Relaxed crystal structures

Nb2VO5 (Cmcm), relaxed in r2SCAN+U:
{"group": "Cmcm", "cell": {"a": 3.297, "b": 6.117, "c": 17.805}, "sites": [["Nb", "8f", 0, 0.1623, 0.0808], ["V", "4c", 0, 0.4993, 0.25], ["O", "4c", 0, 0.1764, 0.25], ["O", "8f", 0, 0.1599, 0.5394], ["O", "8f", 0, 0.4959, 0.1342]]}

Nb2VO5 (C2/c), relaxed in r2SCAN+U:
{"group": "C2/c", "cell": {"a": 9.793, "b": 5.351, "c": 7.571, "beta": 109.02}, "sites": [["V", "4a", 0, 0, 0], ["Nb", "8f", 0.1187, 0.4949, 0.2076], ["O", "8f", 0.3034, 0.6694, 0.3385], ["O", "8f", 0.0939, 0.3439, 0.4542], ["O", "4e", 0, 0.8033, 0.25]]}

Nb2VO5 (C2/m), relaxed in r2SCAN+U:
{"group": "C2/m", "cell": {"a": 9.804, "b": 3.957, "c": 9.782, "beta": 93.28}, "sites": [["Nb", "4i", 0.1218, 0, 0.0468], ["V", "4i", 0.768, 0, 0.2635], ["Nb", "4i", 0.0482, 0, 0.3669], ["O", "4i", 0.6778, 0, 0.0526], ["O", "4i", 0.2205, 0, 0.2485], ["O", "4i", 0.5685, 0, 0.3442], ["O", "4i", 0.9487, 0, 0.1593], ["O", "4i", 0.8612, 0, 0.4492]]}

Nb2VO5 (P-1), relaxed in r2SCAN+U:
{"group": "P-1", "cell": {"a": 7.278, "b": 9.828, "c": 9.867, "alpha": 113.93, "beta": 104.51, "gamma": 103.98}, "sites": [["Nb", "2i", 0.0519, 0.3234, 0.3478], ["Nb", "2i", 0.1158, 0.0345, 0.761], ["Nb", "2i", 0.1398, 0.759, 0.2207], ["Nb", "2i", 0.207, 0.6533, 0.4761], ["Nb", "2i", 0.228, 0.5242, 0.6783], ["Nb", "2i", 0.4214, 0.7738, 0.0368], ["V", "2i", 0.2866, 0.264, 0.1411], ["V", "2i", 0.3507, 0.136, 0.3712], ["V", "2i", 0.4838, 0.6239, 0.2679], ["O", "2i", 0.0293, 0.3756, 0.7254], ["O", "2i", 0.0676, 0.2337, 0.9322], ["O", "2i", 0.0904, 0.1107, 0.1971], ["O", "2i", 0.1267, 0.9607, 0.3778], ["O", "2i", 0.1549, 0.8491, 0.6236], ["O", "2i", 0.1908, 0.7202, 0.8477], ["O", "2i", 0.2573, 0.6188, 0.093], ["O", "2i", 0.2602, 0.4711, 0.3075], ["O", "2i", 0.2879, 0.3326, 0.5336], ["O", "2i", 0.3362, 0.2015, 0.7713], ["O", "2i", 0.3403, 0.0864, 0.9649], ["O", "2i", 0.3599, 0.926, 0.1924], ["O", "2i", 0.4009, 0.794, 0.4085], ["O", "2i", 0.4508, 0.6956, 0.6655], ["O", "2i", 0.4851, 0.5785, 0.8825]]}

Nb2VO5 (Cc), relaxed in r2SCAN+U:
{"group": "Cc", "cell": {"a": 10.384, "b": 5.128, "c": 7.676, "beta": 113.61}, "sites": [["Nb", "4a", 0.01, -0.0145, 0.01], ["Nb", "4a", 0.1182, 0.5385, 0.1989], ["V", "4a", 0.8742, 0.4966, 0.2774], ["O", "4a", 0.3077, 0.6391, 0.3435], ["O", "4a", 0.6817, 0.6719, 0.135], ["O", "4a", 0.0836, 0.3491, 0.4234], ["O", "4a", 0.9232, 0.3425, 0.0516], ["O", "4a", -0.0066, 0.8268, 0.248]]}

Nb2VO5 (Cc), relaxed in r2SCAN+U:
{"group": "Cc", "cell": {"a": 14.578, "b": 5.126, "c": 5.711, "beta": 121.69}, "sites": [["Nb", "4a", 0.01, 0.7344, 0], ["Nb", "4a", 0.1963, 0.76, 1.0034], ["V", "4a", 0.8176, 0.7555, 0.0779], ["O", "4a", 0.054, 0.0441, 0.2733], ["O", "4a", 0.8562, 0.1016, 0.2934], ["O", "4a", 0.255, 0.0547, 0.2862], ["O", "4a", 0.6655, 0.0718, 0.2851], ["O", "4a", 0.4629, 0.0653, 0.2667]]}

Nb2VO5 (P21/c), relaxed in r2SCAN+U:
{"group": "P2_1/c", "cell": {"a": 14.579, "b": 5.115, "c": 5.69, "beta": 121.44}, "sites": [["Nb", "4e", 0.9048, 0.5013, 0], ["V", "4e", 0.7898, -0.0047, 0.9269], ["Nb", "4e", 0.5912, 0.0197, -0.0016], ["O", "4e", 0.0547, 0.3347, 0.2912], ["O", "4e", 0.8564, 0.305, 0.2271], ["O", "4e", 0.6497, 0.3097, 0.2487], ["O", "4e", 0.4433, 0.2927, 0.265], ["O", "4e", 0.2476, 0.3507, 0.2902]]}

Nb2VO5 (P1), relaxed in r2SCAN+U:
{"group": "P1", "cell": {"a": 5.893, "b": 5.769, "c": 7.533, "alpha": 110.39, "beta": 111.2, "gamma": 52.33}, "sites": [["Nb", "1a", 0.03, 0.97, 0], ["Nb", "1a", 0.5795, 0.6516, 0.1976], ["Nb", "1a", 0.346, 0.4249, 0.7968], ["Nb", "1a", -0.0179, 0.0233, 0.5071], ["V", "1a", 0.3582, 0.3758, 0.2745], ["V", "1a", 0.6022, 0.6313, 0.6896], ["O", "1a", 0.6507, 0.9533, 0.3448], ["O", "1a", -0.0008, 0.3528, 0.1391], ["O", "1a", 0.3012, 0.0724, 0.6494], ["O", "1a", 0.9376, 0.6674, 0.8202], ["O", "1a", 0.7279, 0.4152, 0.4205], ["O", "1a", 0.5753, 0.2534, 0.0381], ["O", "1a", 0.2395, 0.5915, 0.5512], ["O", "1a", 0.4559, 0.7472, 0.9293], ["O", "1a", 0.1598, 0.8262, 0.2573], ["O", "1a", 0.7994, 0.1883, 0.7328]]}

Nb2VO5 (Pca21), relaxed in r2SCAN+U:
{"group": "Pca2_1", "cell": {"a": 5.806, "b": 12.509, "c": 5.069}, "sites": [["Nb", "4a", 0.1243, -0.0021, 0.667], ["V", "4a", 0.1034, 0.2196, -0.0058], ["Nb", "4a", 0.5739, 0.3995, -0.0149], ["O", "4a", 0.1361, 0.1077, 0.3292], ["O", "4a", 0.6195, 0.102, 0.3362], ["O", "4a", 0.1241, 0.3075, 0.6474], ["O", "4a", 0.6421, 0.3264, 0.6622], ["O", "4a", 0.1264, 0.5057, 0.3162]]}

Nb2VO6 (Pbcn), relaxed in r2SCAN+U:
{"group": "Pbcn", "cell": {"a": 14.248, "b": 5.75, "c": 5.065}, "sites": [["V", "4c", 0, 0.1508, 0.25], ["Nb", "8d", 0.1611, 0.3212, 0.7431], ["O", "8d", 0.0969, 0.3927, 0.4208], ["O", "8d", 0.0803, 0.1218, 0.9054], ["O", "8d", 0.2555, 0.1235, 0.5739]]}

Nb2VO5 (P21), relaxed in r2SCAN+U:
{"group": "P2_1", "cell": {"a": 6.021, "b": 4.967, "c": 12.401, "beta": 90}, "sites": [["Nb", "2a", 0.8748, 0.667, 0.0058], ["Nb", "2a", 0.3753, 0.667, 0.0058], ["V", "2a", 0.8772, 0.0237, 0.2206], ["V", "2a", 0.3731, 0.0245, 0.221], ["Nb", "2a", 0.876, 0.0268, 0.61], ["Nb", "2a", 0.375, -0.0162, 0.595], ["O", "2a", 0.8746, 0.3189, 0.099], ["O", "2a", 0.3753, 0.3191, 0.0991], ["O", "2a", 0.8748, 0.3494, 0.8894], ["O", "2a", 0.375, 0.3498, 0.8896], ["O", "2a", 0.864, 0.6977, 0.3277], ["O", "2a", 0.3847, 0.702, 0.3301], ["O", "2a", 0.8757, 0.7295, 0.7001], ["O", "2a", 0.374, 0.7124, 0.6958], ["O", "2a", 0.8814, 0.3568, 0.4881], ["O", "2a", 0.3682, 0.3533, 0.4856]]}

Nb2VO5 (Cmc21), relaxed in r2SCAN+U:
{"group": "Cmc2_1", "cell": {"a": 25.033, "b": 5.806, "c": 5.065}, "sites": [["Nb", "4a", 0, 0.8708, 0.6605], ["Nb", "4a", 0, 0.3768, 0.667], ["V", "8b", 0.1098, 0.8526, 0.9914], ["Nb", "8b", 0.1998, 0.3237, 0.9818], ["O", "8b", 0.054, 0.8852, 0.3231], ["O", "8b", 0.051, 0.3719, 0.3375], ["O", "8b", 0.1537, 0.8741, 0.6437], ["O", "8b", 0.1633, 0.3924, 0.6586], ["O", "8b", 0.2528, 0.8765, 0.3123]]}
